Relaxed point defects in Cs2Sn2O3 (I213)

Each is one defect in a periodic cell, named by the atoms that it adds and removes. Nearby atoms may have rearranged, and its site needn't be the most stable one. Unless it was free, the lattice is the bulk crystal's, which may come from another functional.

O in place of one Sn atom (Cs16O25Sn15, charge -4), loosely relaxed in r2SCAN:
56
Lattice="-9.0152 -9.0152 0 -9.0152 0 -9.0152 0 -9.0152 -9.0152" pbc="T T T"
Cs -16.027 -16.03 -16.049
Cs -11.216 -11.063 -15.841
O -9.312 -8.868 -14.968
Sn -9.21 -13.434 -13.69
O -11.29 -13.461 -13.519
O -13.502 -11.284 -13.461
O -6.735 -9.129 -13.452
O -8.97 -11.438 -13.384
Sn -13.694 -9.205 -13.423
Sn -13.34 -13.338 -13.317
Sn -4.72 -9.233 -13.291
Sn -8.788 -9.337 -13.148
Cs -11.161 -6.696 -11.45
O -13.405 -8.965 -11.428
O -13.451 -13.5 -11.267
Cs -6.791 -6.69 -11.322
Cs -10.997 -15.913 -11.188
Cs -6.728 -11.474 -11.163
Cs -11.252 -11.258 -11.238
O -4.653 -9.002 -11.241
Cs -15.889 -11.158 -11.023
O -8.816 -14.874 -9.349
Sn -13.109 -8.754 -9.337
Sn -13.429 -13.709 -9.193
Sn -4.731 -8.827 -9.206
O -4.503 -6.769 -9.171
Sn -13.299 -4.695 -9.215
O -13.461 -6.709 -9.107
O -6.775 -8.882 -9.002
O -11.251 -4.628 -8.96
O -11.439 -13.393 -8.933
O -9.012 -6.771 -8.883
O -14.901 -9.311 -8.807
Sn -8.845 -8.842 -8.844
Sn -9.212 -4.729 -8.808
Sn -9.346 -13.1 -8.737
Cs -1.707 -7.325 -7.647
Cs -7.615 -1.731 -7.336
Cs -6.681 -11.325 -6.786
O -8.896 -9.008 -6.78
O -9.116 -13.516 -6.705
Cs -11.485 -11.157 -6.699
Cs -11.324 -6.791 -6.677
Cs -6.687 -6.69 -6.682
O -9.165 -4.517 -6.748
Sn -9.23 -13.294 -4.699
O -8.996 -11.242 -4.668
Sn -8.818 -9.204 -4.73
O -6.753 -9.171 -4.53
O -2.246 -4.333 -4.477
Sn -4.289 -4.289 -4.271
O -4.492 -2.247 -4.334
O -4.321 -4.464 -2.226
Cs -2.036 -2.035 -2.057
Cs -7.299 -7.579 -1.759
O -0.428 -0.392 -0.626

O in place of one Sn atom (Cs16O25Sn15, charge -1, atomic moments summing to 0.7 μB), loosely relaxed in r2SCAN:
56
Lattice="-9.0152 -9.0152 0 -9.0152 0 -9.0152 0 -9.0152 -9.0152" pbc="T T T"
Cs -16.172 -16.215 -16.174
Cs -11.28 -11.162 -15.79
O -9.309 -9.067 -15.249
Sn -9.294 -13.454 -13.672
O -11.353 -13.494 -13.516
Sn -13.716 -9.208 -13.458
O -9.033 -11.455 -13.364
O -13.521 -11.267 -13.443
Sn -8.913 -9.358 -13.35
O -6.841 -9.194 -13.368
Sn -13.4 -13.331 -13.332
Sn -4.81 -9.205 -13.287
O -13.493 -8.88 -11.45
Cs -11.141 -6.634 -11.482
Cs -6.857 -6.689 -11.363
O -13.483 -13.542 -11.279
Cs -11.297 -11.291 -11.268
Cs -11.207 -15.807 -11.236
Cs -6.792 -11.393 -11.153
Cs -15.796 -11.259 -11.171
O -4.607 -9.017 -11.237
Sn -13.124 -8.704 -9.451
O -16.168 -9.187 -9.282
O -9.146 -15.285 -9.219
Sn -13.487 -13.698 -9.221
Sn -4.737 -8.795 -9.201
O -13.559 -6.73 -9.23
Sn -13.342 -4.694 -9.237
O -4.501 -6.752 -9.124
O -6.782 -8.874 -9.003
O -11.291 -4.608 -9.041
O -11.501 -13.337 -8.92
O -9.064 -6.768 -8.915
Sn -9.419 -13.387 -8.819
O -14.855 -9.575 -8.756
Sn -8.833 -8.811 -8.81
Sn -9.258 -4.725 -8.78
Cs -2.125 -6.893 -6.915
O -9.199 -13.388 -6.765
Cs -6.727 -11.355 -6.813
O -8.949 -8.988 -6.763
Cs -7.071 -2.172 -6.82
Cs -11.474 -11.114 -6.748
Cs -11.407 -6.785 -6.662
Cs -6.729 -6.683 -6.694
O -9.221 -4.529 -6.731
Sn -9.263 -13.254 -4.738
Sn -8.814 -9.183 -4.718
O -9.072 -11.213 -4.582
O -6.765 -9.134 -4.546
O -2.292 -4.32 -4.486
O -4.507 -2.218 -4.357
Sn -4.346 -4.265 -4.309
O -4.373 -4.421 -2.257
Cs -2.204 -2.141 -2.183
Cs -6.956 -6.887 -2.13

O in place of one Sn atom (Cs16O25Sn15, charge -3, atomic moments summing to 0.8 μB), loosely relaxed in r2SCAN:
56
Lattice="-9.0152 -9.0152 0 -9.0152 0 -9.0152 0 -9.0152 -9.0152" pbc="T T T"
Cs -16.092 -16.098 -16.076
Cs -11.1 -11.029 -15.938
O -9.154 -9.015 -15.254
Sn -9.231 -13.406 -13.68
O -11.287 -13.445 -13.532
O -13.495 -11.271 -13.463
O -8.955 -11.405 -13.403
Sn -13.691 -9.218 -13.396
O -6.747 -9.156 -13.399
Sn -13.331 -13.32 -13.317
Sn -8.841 -9.296 -13.339
Sn -4.72 -9.219 -13.283
O -13.44 -8.966 -11.392
Cs -11.167 -6.754 -11.368
O -13.434 -13.499 -11.27
Cs -6.787 -6.688 -11.338
Cs -6.77 -11.38 -11.158
Cs -11.236 -11.238 -11.233
O -4.619 -9.045 -11.231
Cs -10.995 -15.973 -11.09
Cs -15.976 -11.063 -10.991
Sn -13.304 -8.824 -9.289
Sn -13.402 -13.692 -9.219
Sn -4.709 -8.806 -9.195
O -13.404 -6.732 -9.168
Sn -13.292 -4.708 -9.215
O -8.987 -15.226 -9.14
O -4.476 -6.755 -9.147
O -6.755 -8.859 -9.002
O -11.235 -4.591 -9.015
O -11.404 -13.411 -8.932
O -15.198 -9.174 -8.927
O -9.002 -6.752 -8.866
Sn -9.295 -13.318 -8.812
Sn -8.818 -8.815 -8.829
Sn -9.192 -4.705 -8.792
Cs -2.016 -6.952 -6.99
Cs -6.959 -2.051 -6.911
Cs -6.696 -11.34 -6.782
Cs -11.383 -11.163 -6.751
O -8.866 -9.015 -6.778
O -9.159 -13.418 -6.722
Cs -11.341 -6.786 -6.687
Cs -6.688 -6.694 -6.686
O -9.134 -4.493 -6.739
Sn -9.229 -13.274 -4.702
Sn -8.811 -9.181 -4.719
O -9.052 -11.22 -4.616
O -6.753 -9.144 -4.495
O -2.267 -4.388 -4.5
O -4.519 -2.258 -4.395
Sn -4.315 -4.308 -4.298
O -4.375 -4.479 -2.247
Cs -2.183 -2.178 -2.187
Cs -6.995 -7.051 -1.991
O -0.556 -0.538 -0.959

Cs in place of one O atom (Cs17O23Sn16, charge +1), loosely relaxed in r2SCAN:
56
Lattice="-9.0152 -9.0152 0 -9.0152 0 -9.0152 0 -9.0152 -9.0152" pbc="T T T"
Sn -17.797 -17.83 -17.837
Cs -11.27 -11.17 -15.852
O -8.942 -9.012 -15.781
Cs -15.77 -15.725 -15.706
Sn -9.194 -13.337 -13.769
O -8.963 -11.288 -13.678
Sn -8.785 -9.22 -13.727
O -11.24 -13.355 -13.557
O -6.725 -9.116 -13.626
Sn -13.268 -13.27 -13.307
O -13.514 -11.241 -13.346
Sn -4.698 -9.265 -13.346
Sn -13.774 -9.204 -13.277
Cs -6.575 -6.547 -11.624
Cs -11.321 -6.786 -11.431
Cs -11.17 -15.855 -11.304
O -13.283 -13.524 -11.264
Cs -6.82 -11.416 -11.299
O -4.712 -9.041 -11.3
Cs -11.164 -11.204 -11.234
O -13.708 -8.998 -11.238
Cs -15.575 -11.482 -10.906
Sn -8.672 -8.644 -9.84
Sn -4.77 -8.838 -9.26
Sn -13.268 -13.787 -9.223
Sn -13.707 -8.764 -9.192
O -4.505 -6.801 -9.192
Sn -13.346 -4.671 -9.235
O -13.588 -6.71 -9.132
O -11.291 -4.608 -9.053
O -11.24 -13.712 -8.978
O -6.821 -8.836 -8.95
O -8.954 -15.764 -8.879
O -15.736 -8.923 -8.927
Sn -9.25 -4.836 -8.855
Sn -9.193 -13.717 -8.778
O -9.216 -6.91 -8.834
Cs -11.656 -11.528 -6.846
Cs -9.224 -9.023 -6.771
Cs -6.581 -6.581 -6.776
O -9.158 -4.605 -6.804
Cs -6.751 -2.309 -6.837
O -9.149 -13.442 -6.727
Cs -6.577 -11.447 -6.748
Cs -2.25 -6.87 -6.694
Cs -11.67 -6.496 -6.698
Sn -9.247 -13.195 -4.677
O -9.205 -11.12 -4.702
O -6.809 -9.206 -4.56
O -2.274 -4.4 -4.477
O -4.57 -2.303 -4.412
Sn -4.329 -4.34 -4.299
Sn -8.659 -9.401 -3.666
O -4.436 -4.5 -2.258
Cs -6.812 -6.622 -2.24
Cs -2.305 -2.233 -2.097

Cs in place of one O atom (Cs17O23Sn16, charge +3), loosely relaxed in r2SCAN:
56
Lattice="-9.0152 -9.0152 0 -9.0152 0 -9.0152 0 -9.0152 -9.0152" pbc="T T T"
Sn -17.775 -17.783 -17.801
Cs -11.279 -11.166 -15.866
O -8.917 -8.997 -15.759
Cs -15.737 -15.726 -15.688
Sn -9.211 -13.374 -13.793
O -8.94 -11.327 -13.749
Sn -8.754 -9.274 -13.731
O -11.251 -13.33 -13.585
O -6.717 -9.105 -13.585
Sn -13.269 -13.276 -13.314
O -13.586 -11.244 -13.325
Sn -4.685 -9.263 -13.329
Sn -13.805 -9.207 -13.277
Cs -6.529 -6.514 -11.637
Cs -11.404 -6.77 -11.468
Cs -11.18 -15.843 -11.272
O -13.284 -13.531 -11.267
Cs -6.802 -11.468 -11.318
Cs -11.189 -11.236 -11.262
O -13.742 -8.997 -11.255
O -4.701 -9.043 -11.283
Cs -15.533 -11.526 -10.863
Sn -8.684 -8.596 -10.003
Sn -4.808 -8.837 -9.263
Sn -13.259 -13.785 -9.22
Sn -13.706 -8.762 -9.21
O -4.541 -6.803 -9.2
Sn -13.357 -4.678 -9.227
O -6.925 -8.84 -9.075
O -13.596 -6.714 -9.137
O -11.243 -13.738 -8.96
O -9.231 -6.94 -9.031
O -11.301 -4.628 -9.042
O -15.737 -8.936 -8.95
Sn -9.276 -4.826 -8.867
O -8.931 -15.73 -8.809
Sn -9.202 -13.687 -8.754
Cs -11.646 -11.469 -6.82
Cs -9.006 -8.969 -6.755
Cs -6.48 -6.46 -6.806
O -9.156 -4.764 -6.813
Cs -6.719 -2.308 -6.843
O -9.151 -13.318 -6.714
Cs -6.51 -11.561 -6.718
Cs -2.26 -6.868 -6.676
Cs -11.688 -6.548 -6.72
Sn -9.271 -13.221 -4.666
O -9.185 -11.103 -4.545
O -6.905 -9.156 -4.497
O -2.283 -4.379 -4.49
O -4.566 -2.295 -4.411
Sn -4.338 -4.33 -4.305
Sn -8.635 -9.473 -3.535
O -4.434 -4.494 -2.257
Cs -6.802 -6.566 -2.216
Cs -2.37 -2.247 -2.062

Cs in place of one O atom (Cs17O23Sn16, charge -1), loosely relaxed in r2SCAN:
56
Lattice="-9.0152 -9.0152 0 -9.0152 0 -9.0152 0 -9.0152 -9.0152" pbc="T T T"
Sn -17.865 -17.831 -17.839
Cs -11.21 -11.21 -15.862
Cs -15.757 -15.763 -15.736
O -8.907 -8.966 -15.746
Sn -9.088 -13.28 -13.703
Sn -8.819 -9.156 -13.69
O -8.993 -11.212 -13.585
O -6.75 -9.099 -13.533
O -11.109 -13.423 -13.368
O -13.315 -11.202 -13.431
Sn -4.711 -9.309 -13.357
Sn -13.117 -13.24 -13.262
Sn -13.779 -9.197 -13.293
Cs -6.312 -6.521 -11.834
Cs -11.51 -6.801 -11.564
Cs -11.129 -15.872 -11.301
O -4.537 -9.053 -11.326
O -13.279 -13.383 -11.222
Cs -6.885 -11.26 -11.163
Cs -11.144 -11.13 -11.171
O -13.797 -9.069 -11.24
Cs -15.806 -11.454 -11.057
Sn -8.75 -7.894 -10.097
Sn -4.857 -8.775 -9.302
O -6.887 -8.648 -9.317
O -4.421 -6.765 -9.256
Sn -13.312 -13.743 -9.205
Sn -13.762 -8.834 -9.2
Sn -13.284 -4.746 -9.152
O -13.609 -6.78 -9.142
O -11.239 -4.73 -9.091
O -9 -15.746 -8.867
O -11.28 -13.633 -8.914
O -15.803 -8.92 -8.917
Sn -9.235 -13.698 -8.769
Sn -9.185 -4.924 -8.795
O -9.186 -6.925 -8.273
Cs -8.893 -9.688 -7.356
Cs -6.814 -2.305 -6.842
O -9.164 -13.435 -6.732
Cs -11.796 -11.49 -6.721
Cs -2.309 -6.861 -6.71
O -9.156 -4.398 -6.723
Cs -6.736 -6.755 -6.645
Cs -11.437 -6.725 -6.562
Cs -6.377 -11.738 -6.515
Sn -9.312 -13.211 -4.668
O -9.286 -11.16 -4.737
O -6.766 -9.365 -4.67
O -2.361 -4.404 -4.494
O -4.672 -2.344 -4.378
Sn -4.424 -4.364 -4.214
Sn -8.783 -9.232 -3.988
Cs -6.872 -6.685 -2.229
O -4.483 -4.45 -2.166
Cs -2.219 -2.226 -2.09

Cs in place of one O atom (Cs17O23Sn16, charge +2, atomic moments summing to 0.5 μB), loosely relaxed in r2SCAN:
56
Lattice="-9.0152 -9.0152 0 -9.0152 0 -9.0152 0 -9.0152 -9.0152" pbc="T T T"
Sn -17.783 -17.799 -17.815
Cs -11.274 -11.165 -15.86
O -8.931 -9.006 -15.772
Cs -15.755 -15.722 -15.696
Sn -9.205 -13.362 -13.781
O -8.946 -11.316 -13.729
Sn -8.773 -9.254 -13.734
O -11.249 -13.336 -13.577
O -6.724 -9.116 -13.604
Sn -13.27 -13.264 -13.304
O -13.551 -11.237 -13.327
Sn -4.695 -9.267 -13.338
Sn -13.781 -9.199 -13.276
Cs -6.543 -6.521 -11.632
Cs -11.375 -6.764 -11.442
Cs -11.183 -15.837 -11.282
O -13.28 -13.53 -11.265
Cs -6.798 -11.456 -11.325
Cs -11.186 -11.232 -11.254
O -4.719 -9.048 -11.291
O -13.737 -8.99 -11.246
Cs -15.541 -11.513 -10.872
Sn -8.651 -8.608 -9.899
Sn -4.778 -8.846 -9.26
Sn -13.258 -13.798 -9.228
Sn -13.707 -8.755 -9.2
O -4.514 -6.811 -9.2
Sn -13.349 -4.67 -9.236
O -13.594 -6.705 -9.135
O -11.239 -13.725 -8.966
O -6.856 -8.822 -8.984
O -11.295 -4.616 -9.04
O -15.734 -8.922 -8.931
O -9.236 -6.926 -8.919
Sn -9.261 -4.834 -8.858
O -8.938 -15.74 -8.836
Sn -9.194 -13.697 -8.765
Cs -11.653 -11.498 -6.832
Cs -9.185 -8.982 -6.752
Cs -6.538 -6.532 -6.798
O -9.164 -4.698 -6.804
Cs -6.737 -2.313 -6.843
O -9.152 -13.383 -6.72
Cs -6.547 -11.501 -6.727
Cs -2.248 -6.871 -6.683
Cs -11.679 -6.53 -6.706
Sn -9.254 -13.204 -4.671
O -9.203 -11.111 -4.658
O -6.84 -9.192 -4.557
O -2.274 -4.387 -4.488
O -4.572 -2.301 -4.415
Sn -4.326 -4.333 -4.295
Sn -8.626 -9.449 -3.629
O -4.436 -4.497 -2.258
Cs -6.8 -6.582 -2.218
Cs -2.353 -2.253 -2.09

Cs in place of one Sn atom (Cs17O24Sn15, charge -1), loosely relaxed in r2SCAN:
56
Lattice="-9.0152 -9.0152 0 -9.0152 0 -9.0152 0 -9.0152 -9.0152" pbc="T T T"
Cs -15.944 -15.942 -15.943
Cs -11.314 -11.227 -15.72
O -9.108 -9.111 -15.462
Sn -9.21 -13.391 -13.69
O -11.276 -13.442 -13.513
O -8.966 -11.382 -13.452
Sn -8.851 -9.288 -13.504
O -6.757 -9.147 -13.451
O -13.505 -11.278 -13.438
Sn -13.686 -9.213 -13.387
Sn -13.329 -13.332 -13.331
Sn -4.724 -9.218 -13.297
O -13.456 -8.971 -11.38
Cs -11.227 -15.71 -11.311
O -13.429 -13.508 -11.279
Cs -11.17 -6.782 -11.327
Cs -6.81 -6.711 -11.337
Cs -15.702 -11.31 -11.23
Cs -6.784 -11.328 -11.173
Cs -11.204 -11.207 -11.205
O -4.579 -9.021 -11.246
Sn -13.493 -8.852 -9.287
Sn -13.388 -13.691 -9.214
Sn -4.676 -8.787 -9.204
O -13.435 -6.759 -9.155
Sn -13.297 -4.724 -9.217
O -9.11 -15.457 -9.103
O -15.452 -9.106 -9.104
O -4.454 -6.745 -9.143
O -11.383 -13.45 -8.961
O -6.719 -8.852 -8.978
O -11.245 -4.567 -9.017
O -8.975 -6.716 -8.853
Sn -9.288 -13.499 -8.845
Sn -8.777 -8.774 -8.778
Sn -9.201 -4.672 -8.783
O -9.149 -13.447 -6.752
Cs -6.709 -11.341 -6.81
Cs -11.327 -11.171 -6.781
Cs -2.177 -6.8 -6.773
Cs -6.761 -2.184 -6.807
O -8.865 -8.982 -6.719
Cs -11.338 -6.81 -6.715
Cs -6.679 -6.682 -6.685
O -9.135 -4.461 -6.741
Sn -9.218 -13.296 -4.72
Sn -8.782 -9.2 -4.673
O -9.016 -11.243 -4.569
O -6.738 -9.133 -4.469
O -2.26 -4.371 -4.497
O -4.502 -2.259 -4.37
Sn -4.313 -4.313 -4.31
O -4.37 -4.497 -2.257
Cs -2.27 -2.268 -2.267
Cs -6.802 -6.768 -2.182
Cs -0.145 -0.154 -0.156

Sn in place of one O atom (Cs16O23Sn17, charge +2), loosely relaxed in r2SCAN:
56
Lattice="-9.0152 -9.0152 0 -9.0152 0 -9.0152 0 -9.0152 -9.0152" pbc="T T T"
Sn -17.829 -17.836 -17.792
Cs -11.325 -11.099 -15.868
Cs -15.735 -15.776 -15.726
O -8.922 -8.989 -15.734
Sn -9.29 -13.276 -13.821
Sn -8.78 -9.213 -13.696
O -11.349 -13.22 -13.631
O -8.986 -11.261 -13.583
O -6.721 -9.156 -13.511
O -13.818 -11.236 -13.371
Sn -4.663 -9.252 -13.377
Sn -13.378 -13.257 -13.327
O -14.472 -8.94 -11.513
Cs -11.296 -6.856 -11.527
Cs -6.606 -6.703 -11.53
Cs -11.11 -15.814 -11.395
O -13.311 -13.479 -11.286
Cs -6.754 -11.342 -11.285
Cs -11.152 -11.215 -11.272
O -4.506 -9.012 -11.344
Cs -15.723 -11.696 -10.821
Sn -13.878 -8.818 -9.499
Sn -13.172 -13.75 -9.252
Sn -4.59 -8.81 -9.31
O -13.707 -6.784 -9.292
Sn -13.262 -4.785 -9.262
Sn -8.652 -8.727 -9.242
O -4.294 -6.783 -9.219
O -11.145 -13.591 -9.106
O -6.65 -8.716 -9.125
O -11.198 -5.028 -9.104
O -8.961 -15.774 -8.883
Sn -9.129 -13.723 -8.781
O -15.782 -9.005 -8.824
Sn -9.211 -5.101 -8.672
O -9.012 -7.117 -7.837
Cs -6.601 -11.515 -6.929
Cs -11.483 -11.391 -6.854
O -9.231 -4.218 -6.866
Cs -6.256 -6.463 -6.801
Cs -6.713 -2.292 -6.78
O -9.134 -13.498 -6.727
Cs -2.209 -6.829 -6.712
Cs -11.84 -6.612 -6.616
Sn -8.986 -8.787 -6.385
O -7.07 -8.985 -5.197
Sn -9.168 -13.292 -4.687
O -8.977 -11.205 -4.648
O -2.189 -4.368 -4.465
Sn -4.954 -9.213 -4.435
O -4.472 -2.279 -4.397
Sn -4.243 -4.309 -4.309
Sn -8.512 -9.461 -3.714
Cs -6.929 -6.405 -2.315
O -4.346 -4.481 -2.264
Cs -2.237 -2.287 -2.09

Sn in place of one O atom (Cs16O23Sn17, charge -2), relaxed in r2SCAN:
56
Lattice="-9.0152 -9.0152 0 -9.0152 0 -9.0152 0 -9.0152 -9.0152" pbc="T T T"
Sn -17.871 -17.84 -17.843
Cs -11.343 -11.162 -15.81
O -8.881 -9.01 -15.778
Cs -15.784 -15.725 -15.72
Sn -9.218 -13.308 -13.762
Sn -8.857 -9.195 -13.715
O -9.039 -11.252 -13.639
O -6.81 -9.139 -13.513
O -11.247 -13.387 -13.423
Sn -4.736 -9.265 -13.412
Sn -13.296 -13.244 -13.259
O -13.345 -11.213 -13.315
Sn -13.623 -9.184 -13.225
Cs -11.125 -15.888 -11.439
O -4.533 -9.033 -11.378
Cs -6.686 -6.692 -11.448
Cs -11.226 -6.802 -11.302
O -13.393 -13.512 -11.235
Cs -6.864 -11.283 -11.226
O -13.552 -9.017 -11.167
Cs -15.692 -11.361 -11.063
Cs -11.14 -11.176 -11.09
Sn -4.617 -8.889 -9.319
O -8.68 -6.423 -9.252
Sn -13.287 -13.846 -9.229
Sn -8.715 -8.588 -9.248
O -4.297 -6.865 -9.214
O -13.683 -6.684 -9.16
O -11.331 -4.617 -9.157
O -11.236 -13.681 -9.085
O -6.623 -8.855 -9.09
Sn -13.755 -8.751 -9.138
O -15.825 -8.905 -9.032
O -9.007 -15.781 -8.909
Sn -9.256 -4.517 -8.88
Sn -9.2 -13.731 -8.783
Cs -11.775 -11.674 -6.856
Cs -6.736 -11.293 -6.761
Cs -6.743 -6.752 -6.764
O -9.264 -4.406 -6.798
Cs -6.776 -2.304 -6.829
O -9.213 -13.608 -6.731
Sn -9.74 -8.985 -6.728
Cs -2.312 -6.872 -6.727
Cs -11.814 -6.308 -6.711
Sn -0.223 -4.499 -4.65
O -6.609 -9.212 -4.456
O -2.3 -4.402 -4.409
O -4.642 -2.318 -4.408
Sn -4.368 -4.364 -4.305
O -8.667 -11.615 -4.25
Sn -8.694 -9.454 -4.243
Cs -6.859 -6.747 -2.329
O -4.558 -4.519 -2.288
Cs -2.211 -2.218 -2.248
Sn -4.386 -4.639 -0.259

Sn in place of one O atom (Cs16O23Sn17, charge +1, atomic moments summing to 0.5 μB), relaxed in r2SCAN:
56
Lattice="-9.0152 -9.0152 0 -9.0152 0 -9.0152 0 -9.0152 -9.0152" pbc="T T T"
Sn -17.838 -17.913 -17.814
Cs -11.341 -11.155 -15.848
Cs -15.739 -15.807 -15.706
O -8.884 -8.99 -15.742
Sn -9.225 -13.337 -13.844
O -11.278 -13.346 -13.691
O -8.991 -11.289 -13.678
Sn -8.812 -9.235 -13.714
O -6.762 -9.134 -13.512
Sn -13.305 -13.305 -13.413
O -13.614 -11.252 -13.41
Sn -13.885 -9.229 -13.365
Sn -4.709 -9.239 -13.325
Cs -11.086 -15.895 -11.465
O -13.272 -13.562 -11.386
Cs -6.769 -6.686 -11.422
Cs -11.127 -11.179 -11.324
O -13.813 -9.008 -11.344
O -4.629 -9.034 -11.282
Cs -11.289 -6.845 -11.333
Cs -6.861 -11.286 -11.219
Cs -15.484 -11.594 -10.848
Sn -13.002 -13.713 -9.365
O -10.986 -13.615 -9.355
Sn -13.765 -8.828 -9.278
Sn -4.661 -8.755 -9.254
O -13.629 -6.788 -9.155
O -4.269 -6.736 -9.242
Sn -13.473 -4.746 -9.239
O -6.711 -8.606 -9.084
O -8.966 -15.872 -8.984
O -15.78 -9.024 -8.975
O -9.105 -6.683 -9.047
O -11.416 -4.632 -8.992
Sn -9.362 -4.636 -8.907
Sn -9.035 -13.828 -8.802
Sn -8.684 -8.62 -8.629
Cs -6.371 -6.017 -7.218
O -9.141 -4.449 -6.881
O -9.259 -13.748 -6.756
Cs -6.769 -11.411 -6.813
Cs -11.324 -11.254 -6.791
Cs -2.289 -6.916 -6.75
Cs -11.573 -6.689 -6.802
Cs -6.693 -2.239 -6.782
Sn -8.529 -8.052 -5.626
O -9.079 -11.479 -4.92
Sn -0.297 -4.496 -4.717
O -7.025 -9.25 -4.586
O -2.338 -4.49 -4.482
O -4.525 -2.274 -4.372
Sn -4.379 -4.332 -4.313
Sn -8.843 -9.939 -3.631
Cs -6.89 -6.701 -2.332
O -4.518 -4.561 -2.269
Cs -2.523 -2.314 -1.99

Sn in place of one O atom (Cs16O23Sn17, charge -1, atomic moments summing to 0.5 μB), loosely relaxed in r2SCAN:
56
Lattice="-9.0152 -9.0152 0 -9.0152 0 -9.0152 0 -9.0152 -9.0152" pbc="T T T"
Sn -17.862 -17.833 -17.837
Cs -11.334 -11.17 -15.818
O -8.9 -9.013 -15.779
Cs -15.792 -15.725 -15.709
Sn -9.231 -13.328 -13.751
O -9.034 -11.277 -13.668
Sn -8.853 -9.215 -13.722
O -6.807 -9.147 -13.522
O -11.264 -13.393 -13.429
Sn -4.738 -9.265 -13.409
Sn -13.313 -13.233 -13.259
O -13.36 -11.202 -13.32
Sn -13.611 -9.171 -13.223
Cs -6.687 -6.685 -11.458
Cs -11.149 -15.879 -11.418
O -4.558 -9.048 -11.371
Cs -6.839 -11.321 -11.257
Cs -11.228 -6.802 -11.316
O -13.411 -13.507 -11.237
O -13.572 -9.007 -11.17
Cs -11.155 -11.188 -11.118
Cs -15.684 -11.369 -11.038
Sn -4.613 -8.889 -9.319
Sn -8.683 -8.635 -9.28
Sn -13.379 -4.632 -9.28
Sn -13.294 -13.841 -9.228
O -4.328 -6.859 -9.221
O -13.681 -6.671 -9.152
O -8.732 -6.532 -9.211
O -11.246 -13.672 -9.084
O -6.623 -8.878 -9.057
Sn -13.751 -8.739 -9.14
O -11.312 -4.634 -9.143
O -15.816 -8.897 -9.015
O -9.007 -15.77 -8.884
Sn -9.251 -4.59 -8.855
Sn -9.209 -13.724 -8.797
Cs -11.768 -11.652 -6.869
Cs -6.7 -11.274 -6.757
Cs -6.705 -6.776 -6.765
O -9.275 -4.513 -6.785
Cs -6.776 -2.312 -6.834
O -9.215 -13.512 -6.749
Sn -9.764 -8.92 -6.699
Cs -2.305 -6.867 -6.727
Cs -11.861 -6.314 -6.694
Sn -0.222 -4.457 -4.675
O -6.6 -9.178 -4.487
O -2.286 -4.38 -4.433
O -4.625 -2.317 -4.434
O -8.704 -11.545 -4.288
Sn -4.352 -4.36 -4.312
Sn -8.643 -9.446 -4.188
Cs -6.839 -6.713 -2.303
O -4.517 -4.508 -2.291
Cs -2.213 -2.223 -2.234

Sn in place of one Cs atom (Cs15O24Sn17, charge +1), loosely relaxed in r2SCAN:
56
Lattice="-9.0152 -9.0152 0 -9.0152 0 -9.0152 0 -9.0152 -9.0152" pbc="T T T"
Sn -17.788 -17.796 -17.678
Cs -11.417 -11.276 -15.853
Sn -15.88 -16.465 -15.552
O -8.784 -8.446 -15.583
O -8.954 -11.204 -13.95
O -6.651 -8.975 -13.982
Sn -9.195 -13.275 -13.749
Sn -8.74 -9.242 -13.614
O -11.226 -13.314 -13.504
O -13.548 -11.279 -13.386
Sn -13.296 -13.331 -13.344
Sn -13.79 -9.255 -13.151
Cs -11.213 -15.836 -11.394
O -4.831 -8.996 -11.375
O -13.428 -13.546 -11.301
Cs -15.904 -11.512 -11.279
Cs -11.133 -6.798 -11.336
Cs -6.811 -6.653 -11.341
Cs -11.24 -11.253 -11.179
Cs -6.761 -11.387 -11.142
O -14.051 -9.212 -11.08
Sn -13.29 -13.768 -9.267
Sn -4.714 -8.837 -9.31
O -13.327 -6.825 -9.315
O -11.24 -13.661 -9.154
O -4.496 -6.799 -9.2
Sn -13.288 -4.775 -9.201
Sn -13.669 -8.805 -9.123
O -9.159 -15.869 -9.044
O -6.737 -8.926 -8.998
O -11.239 -4.601 -9.023
O -9.024 -6.808 -8.904
Sn -9.211 -13.793 -8.835
Sn -8.789 -8.853 -8.819
Sn -9.199 -4.763 -8.793
O -15.693 -8.569 -8.359
Cs -11.306 -11.259 -6.852
O -9.352 -13.58 -6.814
Cs -6.686 -11.437 -6.833
O -8.901 -9.072 -6.776
Cs -6.626 -2.479 -6.849
Cs -11.307 -6.835 -6.703
Cs -6.701 -6.791 -6.702
Cs -2.456 -6.78 -6.712
O -9.137 -4.603 -6.744
Sn -9.226 -13.412 -4.782
O -8.95 -11.37 -4.681
Sn -8.817 -9.309 -4.737
O -6.772 -9.155 -4.557
O -2.256 -4.383 -4.452
O -4.604 -2.286 -4.4
Sn -4.601 -0.249 -4.358
Sn -4.301 -4.335 -4.274
Cs -6.813 -6.685 -2.293
O -4.396 -4.459 -2.227
Cs -2.147 -2.26 -2.196
